Relaxed structures: amorphous SiO2/HfO2 with an oxide layer of 50% Eu and 50% Ta

Each slab has the added oxide between SiO2 below and HfO2 above. Learned potentials melted, quenched and relaxed it. DFT then relaxed only its middle, for up to 12 steps.

A slab (Eu4Hf24O112Si24Ta4), relaxed in r2SCAN:
168
Lattice="10.5 0 0 0 10.5 0 0 0 29" pbc="T T F"
O 9.397 2.346 5.013
O 0.727 4.237 5.046
O 8.346 4.826 5.02
Si 9.644 3.925 5.414
O 1.41 1.772 5.482
O 10.32 10.194 5.503
O 6.551 6.678 5.626
O 3.377 3.662 5.69
Si 10.37 1.303 5.799
Si 1.814 3.294 5.893
O 2.364 9.515 6.007
Si 7.235 5.285 6.136
O 4.699 8.564 6.231
O 6.019 4.172 6.281
Si 0.819 9.331 6.458
O 4.219 6.012 6.551
Si 5.361 7.169 6.618
Si 4.443 4.417 6.674
O 0.429 7.787 6.787
O 9.6 4.135 7.001
Si 3.451 9.07 7.136
O 9.992 1.498 7.38
O 1.483 3.366 7.491
O 7.773 5.666 7.646
O 2.749 7.837 7.973
O 0.869 9.965 7.958
Si 0.24 4.218 8.12
Si 1.226 7.245 8.135
O 5.928 7.349 8.146
O 4.053 10.207 8.139
O 4.112 3.984 8.198
O 0.948 5.666 8.231
Si 10.428 0.563 8.633
Si 6.998 6.384 8.868
O 8.996 0.237 9.356
O 9.964 3.624 9.372
O 6.334 10.424 9.388
Si 4.871 4.27 9.616
O 6.128 5.277 9.605
O 0.622 7.634 9.604
Si 4.775 10.029 9.614
O 0.852 1.267 9.767
O 8.003 7.117 9.897
O 5.543 2.92 10.206
Si 7.665 0.144 10.292
O 4.714 8.537 10.343
O 3.872 5.026 10.612
O 4.012 0.512 10.668
O 1.886 3.533 10.8
Si 9.507 3.904 10.89
Si 0.385 6.78 10.971
Si 1.106 2.134 11.111
O 7.929 3.886 11.13
O 9.996 5.42 11.121
O 7.921 9.368 11.228
O 7.329 1.379 11.314
Si 8.293 7.824 11.343
Si 6.662 2.876 11.401
Si 2.595 4.804 11.557
O 1.802 6.275 11.566
O 10.201 2.698 11.745
O 9.915 7.799 11.803
Si 4.453 8.311 11.956
Si 3.277 0.275 12.115
O 1.947 1.205 12.137
O 3.054 9.156 12.249
O 7.634 7.099 12.598
O 5.99 3.45 12.745
O 4.502 6.889 12.694
O 5.62 9.175 12.711
O 2.848 4.506 13.091
O 4.24 0.774 13.332
Eu 6.333 5.557 13.635
O 7.811 10.056 14.056
Ta 5.96 10.318 14.168
Eu 3.971 2.941 14.345
O 0.153 9.592 14.298
Eu 9.173 7.661 14.38
Eu 2.957 6.507 14.499
O 6.077 1.649 14.77
O 4.732 4.993 14.939
O 1.976 2.558 15.089
O 9.772 2.095 15.195
Hf 9.263 0.185 15.339
O 7.76 6.287 15.343
O 0.691 7.036 15.316
O 2.77 8.712 15.28
O 5.642 9.385 15.739
Ta 1.074 8.892 15.915
O 7.629 3.911 16.244
O 2.459 5.128 16.24
O 4.697 7.014 16.194
Ta 0.664 2.633 16.34
O 9.309 8.898 16.257
Ta 6.574 2.464 16.475
O 0.696 0.319 16.618
O 4.792 3.114 16.578
O 7.774 0.829 16.694
O 0.023 4.367 16.718
Si 5.437 8.236 16.909
Hf 4.287 5.2 17.11
Hf 7.909 5.73 17.312
Hf 1.112 5.896 17.607
O 6.845 7.692 17.612
O 1.09 8.23 17.799
O 2.087 2.216 17.894
O 6.142 5.232 18.099
O 9.636 6.553 18.069
O 9.888 2.083 18.151
O 2.967 6.484 18.229
O 4.671 8.797 18.215
O 6.583 2.245 18.384
Hf 1.023 0.584 18.66
Hf 8.17 0.789 18.717
O 4.171 4.357 19.035
O 9.782 10.023 19.099
O 8.201 4.443 19.165
O 1.096 4.489 19.209
O 2.445 10.02 19.339
Hf 9.914 8.048 19.442
Hf 2.932 8.112 19.445
O 6.888 10.071 19.429
Hf 2.79 3.091 19.626
Hf 6.066 3.685 19.628
Hf 6.325 8.268 19.633
Hf 9.833 3.458 19.662
O 8.101 7.411 20.113
O 1.035 1.969 20.201
O 8.302 2.051 20.228
O 4.581 2.242 20.18
O 1.107 7.312 20.155
O 4.637 7.331 20.241
O 2.854 3.271 21.776
O 6.355 3.273 21.776
O 9.848 3.275 21.778
O 2.854 8.523 21.788
O 6.355 8.525 21.789
O 9.847 8.527 21.79
O 2.856 0.744 21.973
O 6.357 0.745 21.976
O 9.855 0.747 21.976
O 2.857 5.998 21.979
O 6.358 5.998 21.981
O 9.857 6 21.983
Hf 1.106 1.86 22.259
Hf 4.608 1.859 22.259
Hf 8.105 1.863 22.262
Hf 1.106 7.113 22.273
Hf 4.608 7.111 22.273
Hf 8.106 7.116 22.276
Hf 2.857 4.522 23.362
Hf 6.357 4.522 23.364
Hf 9.856 4.524 23.365
Hf 2.856 9.778 23.368
Hf 6.356 9.777 23.371
Hf 9.855 9.78 23.372
O 1.105 3.23 23.73
O 4.606 3.229 23.731
O 8.104 3.23 23.736
O 1.103 8.483 23.743
O 4.605 8.482 23.745
O 1.107 0.425 23.79
O 4.605 0.425 23.791
O 8.106 0.427 23.793
O 1.11 5.67 23.796
O 4.606 5.669 23.795
O 8.108 5.671 23.797
O 8.103 8.484 23.751

A slab (Eu4Hf24O112Si24Ta4), relaxed in r2SCAN:
168
Lattice="10.5 0 0 0 10.5 0 0 0 30" pbc="T T F"
O 9.19 0.723 5.44
O 6.332 1.3 5.419
O 3.861 0.31 5.583
O 1.359 10.039 5.666
O 3.289 8.157 5.846
O 3.444 5.372 5.999
Si 7.74 1.018 6.193
Si 2.856 9.693 6.229
Si 10.483 0.13 6.311
Si 4.929 1.329 6.273
O 4.402 2.863 6.353
Si 3.821 6.833 6.625
O 5.456 6.79 6.642
Si 3.469 4.04 6.948
O 7.414 4.981 6.912
O 1.947 3.514 6.998
O 8.003 7.577 7.008
O 7.447 10.14 6.975
O 9.841 3.925 7.146
O 0.426 1.409 7.181
O 7.867 2.301 7.18
O 9.927 9.384 7.184
Si 6.879 6.454 7.337
Si 0.567 2.962 7.572
Si 8.284 3.799 7.608
Si 8.409 9.022 7.613
O 5.157 0.792 7.806
O 3.045 9.826 7.859
O 3.082 6.84 8.103
O 3.98 4.497 8.453
O 5.314 8.679 8.627
Si 4.472 10.071 8.632
O 6.716 6.516 8.956
O 0.556 2.949 9.191
O 8.104 3.951 9.2
O 8.279 9.181 9.205
Si 3.347 5.77 9.254
Si 5.636 7.479 9.711
O 1.951 5.259 9.864
O 4.394 6.556 10.228
O 4.127 10.352 10.194
Si 1.577 3.703 10.272
O 3.034 2.987 10.463
O 5.723 3.653 10.586
Si 7.343 3.802 10.624
Si 7.915 8.772 10.726
O 6.402 8.19 10.932
O 7.931 2.438 11.278
Si 4.387 3.17 11.421
O 8.863 7.606 11.359
O 7.984 10.2 11.415
O 7.765 5.117 11.478
Si 3.819 0.316 11.725
O 0.852 3.925 11.695
O 2.218 0.564 11.979
O 4.672 1.664 11.966
Si 8.302 1.117 12.083
Si 8.545 6.283 12.269
O 9.906 1.097 12.357
O 4.057 4.139 12.637
O 9.931 5.716 12.88
O 4.302 9.763 12.858
Si 0.799 4.887 12.999
O 1.418 8.748 13.044
Ta 0.793 0.089 13.172
O 1.966 6.067 13.264
O 7.459 1.02 13.46
O 7.684 6.749 13.569
Si 2.026 7.564 13.954
O 1.116 3.942 14.265
O 3.644 7.717 14.28
Si 4.481 9.187 14.365
O 9.547 9.65 14.441
O 1.214 1.027 14.622
Eu 3.476 4.445 14.671
O 7.913 4.381 14.732
O 6.101 9.305 14.706
Si 7.728 6.002 15.01
Ta 7.687 10.474 15.039
O 5.483 3.18 15.288
O 1.067 7.613 15.276
O 8.821 1.674 15.578
O 3.672 9.916 15.565
O 6.329 6.152 15.805
O 9.021 6.545 15.888
Eu 0.441 2.74 16.03
Ta 7.442 3.012 15.982
Ta 10.052 8.538 16.12
O 6.548 1.056 16.201
O 2.733 2.824 16.428
O 8.238 9.299 16.56
O 0.687 9.896 16.741
O 0.909 4.847 16.896
O 3.998 4.94 16.89
Hf 4.626 2.544 16.999
O 8.905 3.776 17.102
Hf 2.612 9.948 17.285
O 6.412 3.507 17.642
Hf 5.668 5.924 17.659
O 4.493 0.713 17.837
Hf 9.697 5.578 17.757
O 10.2 7.645 17.872
O 5.232 7.805 18.009
Eu 6.407 9.918 18.004
Hf 2.396 4.532 18.267
O 7.622 6.313 18.291
O 2.519 8.368 18.413
O 2.225 0.694 18.776
O 3.929 3.118 18.924
O 7.557 0.856 18.965
O 0.895 3.07 18.961
O 0.846 5.79 19.186
O 4.064 5.792 19.225
Eu 7.618 2.82 19.707
Hf 0.677 7.907 19.729
O 9.1 4.798 19.759
Hf 4.143 7.855 19.789
O 0.193 9.785 19.843
Hf 4.035 1.092 19.917
O 4.733 9.755 19.893
Hf 0.722 1.114 20.103
O 6.318 4.776 20.18
Hf 7.668 6.311 20.286
Hf 0.426 4.26 20.574
Hf 4.427 4.269 20.619
O 2.416 4.433 20.596
O 5.52 2.322 20.734
O 9.428 7.326 20.716
O 5.974 7.378 20.724
O 9.708 2.383 20.775
O 2.385 7.604 20.805
O 2.424 1.797 20.901
O 0.668 0.715 22.388
O 4.165 0.715 22.39
O 7.667 0.715 22.389
O 0.668 5.965 22.392
O 4.165 5.965 22.393
O 7.664 5.966 22.393
O 0.665 3.236 22.581
O 4.166 3.237 22.585
O 7.666 3.237 22.584
O 0.666 8.486 22.583
O 4.169 8.489 22.582
O 7.665 8.486 22.586
Hf 2.415 2.119 22.873
Hf 5.916 2.12 22.874
Hf 9.416 2.119 22.873
Hf 2.417 7.369 22.876
Hf 5.915 7.368 22.879
Hf 9.416 7.369 22.878
Hf 0.666 4.702 23.971
Hf 4.165 4.703 23.974
Hf 7.666 4.703 23.972
Hf 0.667 9.954 23.97
Hf 4.168 9.954 23.971
Hf 7.667 9.952 23.972
O 2.415 0.743 24.346
O 5.917 0.737 24.341
O 9.416 0.739 24.342
O 2.416 5.993 24.349
O 5.913 5.988 24.349
O 9.416 5.99 24.346
O 5.917 3.548 24.403
O 9.416 3.549 24.401
O 2.413 3.551 24.4
O 2.417 8.803 24.399
O 5.915 8.797 24.408
O 9.417 8.799 24.404

A slab (Eu4Hf24O112Si24Ta4), relaxed in r2SCAN:
168
Lattice="10.5 0 0 0 10.5 0 0 0 30" pbc="T T F"
O 3.067 4.83 5.471
O 4.667 7.1 5.539
O 5.625 4.54 5.591
O 2.52 8.545 5.666
O 5.421 1.825 5.852
O 1.335 2.779 5.88
O 0.708 10.421 5.923
Si 4.436 5.567 5.985
O 0.04 7.7 6.001
O 4.965 9.688 5.984
O 9.241 5.176 6.111
O 7.597 3.036 6.35
Si 4.02 8.399 6.275
O 3.071 0.876 6.372
Si 1.106 8.886 6.383
Si 1.522 1.25 6.486
Si 5.995 3.208 6.456
Si 2.011 4.146 6.513
Si 4.64 0.647 6.617
Si 10.241 6.297 6.779
O 1.077 5.396 6.967
Si 8.636 4.002 7.081
O 4.352 5.691 7.606
O 9.753 3.099 7.822
O 2.792 3.655 7.866
O 3.855 8.33 7.905
O 1.115 1.322 8.031
O 5.402 3.393 7.98
O 1.316 8.785 8.01
O 5.012 0.699 8.201
O 7.817 4.798 8.237
O 9.558 6.74 8.198
Si 4.153 4.334 8.465
Si 10.461 2.067 8.839
Si 2.661 8.774 8.927
Si 8.626 5.834 9.167
O 3.02 10.212 9.592
Si 4.45 0.501 9.7
O 9.42 1.202 9.795
O 0.72 2.996 9.977
O 4.17 4.467 10.046
O 7.615 6.706 10.043
O 2.643 7.674 10.132
O 9.615 5.089 10.224
O 4.219 1.907 10.461
O 5.498 10.117 10.561
O 6.57 3.261 10.714
Si 4.986 3.292 10.872
Si 10.463 3.979 11.019
Si 9.243 1.359 11.422
Si 7.777 7.175 11.609
Si 2.699 7.957 11.737
O 9.36 2.979 11.788
O 6.434 8.021 11.876
O 9.146 7.951 11.868
O 1.375 8.902 11.957
Si 5.484 9.287 11.953
O 0.872 4.692 12.111
O 10.367 0.514 12.185
O 7.86 1.009 12.18
O 3.982 8.78 12.223
O 4.767 3.767 12.412
O 7.787 5.885 12.623
Eu 7.133 3.742 12.745
O 2.434 6.683 12.68
Eu 0.058 6.773 13.046
Si 0.884 10.061 12.961
O 5.907 10.2 13.22
Eu 2.883 4.535 13.308
O 2.03 0.515 13.581
Si 7.213 0.571 13.641
O 0.288 9.092 14.185
O 6.631 1.971 14.27
O 1.215 3.327 14.518
O 5.312 5.884 14.495
O 3.802 2.555 14.597
O 8.213 10.395 14.692
O 7.762 4.906 14.936
O 7.44 7.756 14.949
Si 6.835 6.297 14.974
Ta 2.143 1.756 15.074
O 0.129 5.967 15.077
O 2.824 5.014 15.667
O 0.524 0.672 15.751
Si 0.39 9.554 15.762
Hf 5.263 1.652 15.904
O 5.622 3.759 16.195
Hf 0.776 4.579 16.2
O 3.356 0.795 16.283
Ta 4.518 5.386 16.306
Hf 7.634 9.246 16.316
O 6.016 10.343 16.27
O 1.726 8.858 16.394
O 4.083 7.292 16.543
O 9.479 3.625 16.643
O 6.491 6.092 16.639
Ta 7.607 4.109 16.71
O 9.641 9.323 16.723
O 7.334 2.218 17.003
O 1.708 2.636 17.006
Eu 9.744 1.41 17.603
Ta 3.059 8.381 17.66
O 4.931 1.833 17.955
O 0.923 5.461 18.029
O 7.551 8.027 18.103
Hf 2.842 1.442 18.229
O 4.651 5.184 18.273
O 7.994 0.009 18.39
O 7.68 5.032 18.387
O 3.815 9.957 18.355
O 1.066 0.453 18.613
Hf 6.221 6.709 18.841
Hf 6.666 1.552 18.925
O 4.402 7.651 19.054
O 1.829 7.987 19.098
O 8.543 2.497 19.326
O 3.113 2.784 19.643
Hf 0.839 6.204 19.767
O 9.972 8.029 19.919
Hf 8.212 9.092 19.882
O 6.111 3.091 20.078
Hf 4.288 4.217 20.068
Hf 0.878 9.617 20.102
Hf 7.966 4.145 20.176
Hf 4.658 9.31 20.189
O 6.438 8.168 20.326
O 6.092 0.217 20.396
O 9.66 5.314 20.524
O 2.659 5.523 20.531
O 6.249 5.521 20.523
O 9.646 0.014 20.57
O 2.787 10.31 20.613
O 0.954 4.161 22.199
O 4.451 4.159 22.2
O 7.951 4.16 22.198
O 0.953 9.411 22.197
O 4.452 9.41 22.198
O 7.953 9.411 22.196
O 0.954 1.438 22.392
O 4.454 1.437 22.393
O 7.953 1.437 22.391
O 0.954 6.688 22.392
O 4.453 6.686 22.395
O 7.954 6.687 22.391
Hf 2.703 0.325 22.682
Hf 6.202 0.324 22.681
Hf 9.703 0.325 22.68
Hf 2.702 5.574 22.684
Hf 6.203 5.573 22.683
Hf 9.704 5.574 22.683
Hf 0.954 2.909 23.781
Hf 4.453 2.909 23.783
Hf 7.953 2.909 23.782
Hf 0.954 8.161 23.782
Hf 4.454 8.16 23.783
Hf 7.954 8.16 23.779
O 2.704 1.762 24.206
O 6.203 1.764 24.206
O 9.703 1.762 24.205
O 2.7 4.204 24.159
O 6.203 4.205 24.158
O 9.703 4.203 24.155
O 2.703 7.013 24.208
O 6.205 7.015 24.205
O 9.703 7.013 24.207
O 2.701 9.455 24.156
O 6.204 9.455 24.155
O 9.701 9.454 24.153

A slab (Eu4Hf24O112Si24Ta4), relaxed in r2SCAN:
168
Lattice="10.5 0 0 0 10.5 0 0 0 30" pbc="T T F"
O 4.816 9.271 5.453
O 5.303 1.534 5.579
O 2.946 6.941 5.676
O 7.318 10.379 5.664
O 1.127 8.597 5.767
O 5.71 4.229 5.88
Si 5.718 0.02 6.027
O 1.994 0.681 6.096
O 0.053 6.23 6.243
O 5.503 6.865 6.161
Si 4.252 7.87 6.169
O 3.381 3.003 6.427
O 7.854 5.862 6.379
Si 1.434 7.113 6.362
O 9.991 10.393 6.37
O 0.699 2.908 6.537
Si 5.011 2.874 6.461
Si 1.025 9.971 6.596
Si 8.499 0.38 6.676
O 8.59 2.023 6.654
Si 6.28 5.552 6.668
Si 2.096 2.129 6.853
Si 9.253 5.872 7.211
Si 9.8 2.844 7.384
O 5.594 0.103 7.65
O 3.852 8.416 7.636
O 9.397 4.352 7.75
O 5.571 2.79 8.006
O 1.685 7.072 7.982
O 1.512 9.627 8.126
O 8.112 10.235 8.119
O 6.005 5.307 8.268
O 2.183 1.842 8.457
O 9.069 6.907 8.475
Si 2.499 8.381 8.517
O 10.091 1.973 8.72
Si 6.66 10.375 8.832
Si 5.738 3.947 9.145
Si 0.977 1.675 9.552
O 6.265 9.04 9.672
O 6.718 1.061 9.933
O 7.096 3.628 9.961
Si 9.415 7.154 10.051
O 2.575 8.566 10.109
O 4.507 4.048 10.197
O 10.447 8.384 10.315
O 0.996 0.298 10.416
O 1.159 2.845 10.639
O 10.012 5.811 10.75
O 8.045 7.495 10.808
Si 1.232 9.238 10.806
Si 7.043 2.303 10.906
Si 6.754 8.412 11.087
O 8.424 2.216 11.723
Si 4.601 3.702 11.808
O 5.65 7.489 11.802
O 5.794 2.593 11.934
O 7.198 9.673 12.031
Si 1.647 3.212 12.117
O 3.237 2.959 12.331
O 1.429 4.806 12.296
Si 10.464 5.505 12.275
O 1.526 9.127 12.396
O 4.828 5.08 12.616
Si 4.94 6.667 13.031
O 9.52 4.459 13.089
O 0.019 6.86 13.116
O 3.414 7.279 13.117
O 0.74 2.395 13.232
Ta 9.038 2.621 13.505
Si 2.58 8.591 13.545
Si 7.629 9.916 13.565
O 8.53 0.725 13.835
O 3.624 9.821 13.812
O 8.476 8.647 14.108
O 7.447 3.406 14.223
O 5.733 6.842 14.41
O 6.348 9.825 14.543
Hf 10.234 7.958 14.65
O 5.257 1.804 14.875
O 1.677 8.369 14.873
Ta 4.57 0.069 15.272
Eu 1.468 1.957 15.43
O 9.67 2.479 15.415
Ta 6.476 2.987 15.827
O 9.464 6.723 15.858
Eu 6.817 7.979 15.931
O 0.241 0.208 16.087
O 3.127 0.805 16.132
Eu 9.787 4.62 16.397
O 7.3 1.465 16.523
O 5.036 3.833 16.739
O 4.995 9.315 16.683
O 8.32 9.526 16.85
Ta 9.122 0.79 16.868
O 1.26 3.601 16.936
O 7.763 4.046 16.944
O 9.303 2.251 18.226
O 6.556 7.849 18.396
O 3.172 7.898 18.505
O 2.999 5.306 18.606
O 9.81 7.751 18.573
Eu 1.242 9.048 18.597
O 9.79 10.424 18.611
Hf 4.744 4.184 18.679
O 9.972 4.887 18.685
O 3.077 10.465 18.681
O 6.489 5.255 18.758
Hf 4.721 9.202 18.769
O 6.529 10.344 18.805
Hf 1.499 3.973 18.914
Hf 8.201 8.998 18.955
Hf 8.007 3.845 19.061
O 6.149 2.76 19.176
O 3.322 2.845 19.261
O 1.019 2.357 19.993
Hf 9.982 6.483 20.141
Hf 3.038 6.666 20.149
Hf 2.799 1.15 20.198
Hf 9.877 1.245 20.171
Hf 6.454 6.623 20.206
Hf 6.574 1.15 20.251
O 1.233 7.6 20.285
O 4.811 7.852 20.379
O 8.262 2.423 20.518
O 8.192 7.657 20.484
O 4.703 0.228 20.625
O 1.244 5.135 20.62
O 4.703 5.232 20.619
O 8.23 5.152 20.642
O 1.146 10.432 20.613
O 8.252 10.364 20.657
O 2.963 1.11 22.294
O 6.458 1.107 22.296
O 9.963 1.106 22.3
O 2.965 6.36 22.302
O 6.46 6.357 22.305
O 9.96 6.356 22.305
O 2.957 3.833 22.497
O 6.459 3.832 22.496
O 9.963 3.829 22.496
O 2.959 9.085 22.5
O 6.461 9.079 22.495
O 9.96 9.081 22.491
Hf 1.21 4.945 22.789
Hf 4.709 4.947 22.79
Hf 8.212 4.946 22.787
Hf 1.209 10.197 22.781
Hf 4.711 10.194 22.782
Hf 8.21 10.195 22.782
Hf 2.959 2.357 23.882
Hf 6.458 2.359 23.88
Hf 9.96 2.36 23.883
Hf 2.96 7.61 23.886
Hf 6.461 7.608 23.887
Hf 9.96 7.612 23.884
O 1.218 1.064 24.255
O 4.712 1.064 24.254
O 8.203 1.067 24.252
O 1.208 3.504 24.315
O 4.706 3.504 24.31
O 8.212 3.506 24.307
O 1.216 6.317 24.258
O 4.71 6.314 24.264
O 8.212 6.316 24.26
O 1.206 8.757 24.309
O 4.711 8.754 24.308
O 8.211 8.758 24.308

A slab (Eu4Hf24O112Si24Ta4), relaxed in r2SCAN:
168
Lattice="10.5 0 0 0 10.5 0 0 0 29" pbc="T T F"
O 3.835 1.949 5.009
O 5.42 7.312 5.008
O 4.566 9.791 5.091
O 7.179 9.641 5.17
O 4.214 4.76 5.256
O 2.009 0.063 5.443
O 2.869 7.014 5.547
O 0.617 8.298 5.5
O 9.753 10.49 5.501
O 0.619 5.64 5.635
Si 5.799 8.831 5.574
Si 3.579 0.453 5.652
Si 4.319 6.324 5.752
O 7.817 1.751 5.859
Si 3.627 3.347 5.855
Si 8.202 0.136 5.981
O 2.006 3.444 6.033
Si 0.658 9.84 5.997
O 9.778 3.491 6.143
Si 1.352 7.005 6.096
Si 0.667 4.243 6.465
Si 8.435 2.931 6.843
O 3.978 0.544 7.23
O 5.976 8.555 7.167
O 4.425 3.103 7.251
O 7.401 4.099 7.366
O 4.625 6.351 7.354
O 0.725 9.852 7.606
O 8.092 10.269 7.576
O 1.272 7.04 7.729
Si 4.677 1.736 8.089
O 0.771 4.534 8.064
O 8.822 2.155 8.21
Si 5.634 7.336 8.18
O 6.238 1.427 8.413
O 9.279 5.805 8.354
Si 7.788 0.97 8.624
O 1.492 1.833 8.612
Si 7.83 5.108 8.613
O 6.863 6.361 8.63
Si 10.425 6.91 8.723
O 9.529 8.31 8.716
Si 1.423 0.189 8.87
Si 1.414 3.437 9.139
O 4.754 8.002 9.371
O 2.705 9.862 9.432
O 2.894 4.016 9.511
O 4.059 1.791 9.563
Si 9.452 9.467 9.818
O 0.208 0 9.962
O 8.214 0.1 9.964
O 7.653 4.285 9.975
O 0.38 6.807 10.282
Si 3.905 9.075 10.295
Si 3.812 3.078 10.515
O 0.546 3.474 10.504
O 5.248 3.644 10.942
O 4.968 10.03 11.014
Si 6.851 3.722 11.295
O 9.391 8.79 11.286
O 3.158 8.223 11.5
Si 10.149 7.348 11.65
O 7.532 2.322 11.698
O 2.789 2.726 11.723
Si 1.204 3.18 11.992
O 9.012 6.343 12.126
Eu 9.051 0.88 12.175
O 6.966 4.801 12.477
O 0.397 1.904 12.617
O 6.621 7.428 12.757
O 0.709 7.691 12.794
Eu 5.845 9.412 12.907
Si 7.61 6.195 12.966
O 1.138 4.27 13.141
Ta 2.589 7.889 13.308
O 8.075 9.951 13.56
O 3.273 6.319 13.772
O 3.825 9.17 14.078
O 8.057 6.008 14.531
O 0.832 0.419 14.842
Eu 1.104 2.8 14.902
O 6.016 10.394 15.083
O 1.674 7.886 15.234
O 4.987 5.172 15.407
Ta 7.898 9.774 15.474
O 9.657 8.774 15.607
O 8.299 1.21 15.743
O 9.699 3.566 15.757
Eu 10.146 6.187 15.754
O 1.639 4.902 15.901
Hf 3.362 6.008 15.899
O 7.13 3.682 15.999
O 6.879 8.185 15.965
Ta 0.926 9.536 15.967
Hf 6.757 5.57 16.077
Hf 4.522 9.505 16.127
Si 8.396 2.759 16.306
O 4.1 7.696 16.514
O 2.743 10.225 16.726
O 2.306 2.489 16.751
O 8.381 6.377 17.242
O 8.119 9.762 17.587
O 0.39 5.852 17.849
O 0.444 10.066 17.762
O 8.293 2.464 17.921
O 5.945 6.265 17.88
O 5.586 9.66 17.938
O 5.564 2.12 17.957
Hf 1.664 4.204 17.971
O 3.355 5.365 17.955
Hf 7.21 7.876 18.09
Hf 1.911 1.14 18.247
O 0.378 2.555 18.193
Hf 7.145 0.842 18.41
O 2.898 2.957 19.151
O 3.514 0.595 19.372
Hf 4.645 6.136 19.367
O 3.461 7.759 19.443
O 8.693 7.912 19.413
Ta 4.661 2.455 19.535
Hf 9.849 6.121 19.517
Hf 9.559 2.783 19.622
Hf 4.472 9.356 19.64
Hf 9.988 9.571 19.557
O 8.658 4.524 19.679
O 8.647 0.778 19.751
O 5.389 4.225 19.921
O 6.007 7.846 19.913
O 0.803 0.684 20.018
O 0.724 4.402 19.967
O 0.581 7.892 20.035
O 5.951 0.843 20.067
O 10.036 2.549 21.639
O 4.782 2.565 21.638
O 4.785 6.055 21.638
O 10.04 6.052 21.64
O 4.784 9.553 21.631
O 10.033 9.558 21.634
O 2.061 2.559 21.837
O 7.31 2.559 21.832
O 2.063 6.056 21.834
O 7.315 6.053 21.827
O 2.061 9.558 21.826
O 7.307 9.554 21.837
Hf 0.945 0.807 22.12
Hf 6.198 0.807 22.119
Hf 0.948 4.307 22.125
Hf 6.194 4.308 22.123
Hf 0.948 7.808 22.117
Hf 6.197 7.802 22.119
Hf 3.531 2.559 23.224
Hf 8.782 2.554 23.221
Hf 3.533 6.058 23.223
Hf 8.781 6.053 23.221
Hf 3.531 9.557 23.214
Hf 8.784 9.554 23.219
O 2.384 0.805 23.645
O 4.824 0.809 23.586
O 7.635 0.808 23.647
O 10.075 0.802 23.593
O 4.825 4.31 23.598
O 7.633 4.307 23.649
O 10.074 4.303 23.595
O 2.384 7.811 23.644
O 4.825 7.808 23.59
O 7.635 7.8 23.647
O 10.075 7.809 23.587
O 2.384 4.31 23.654
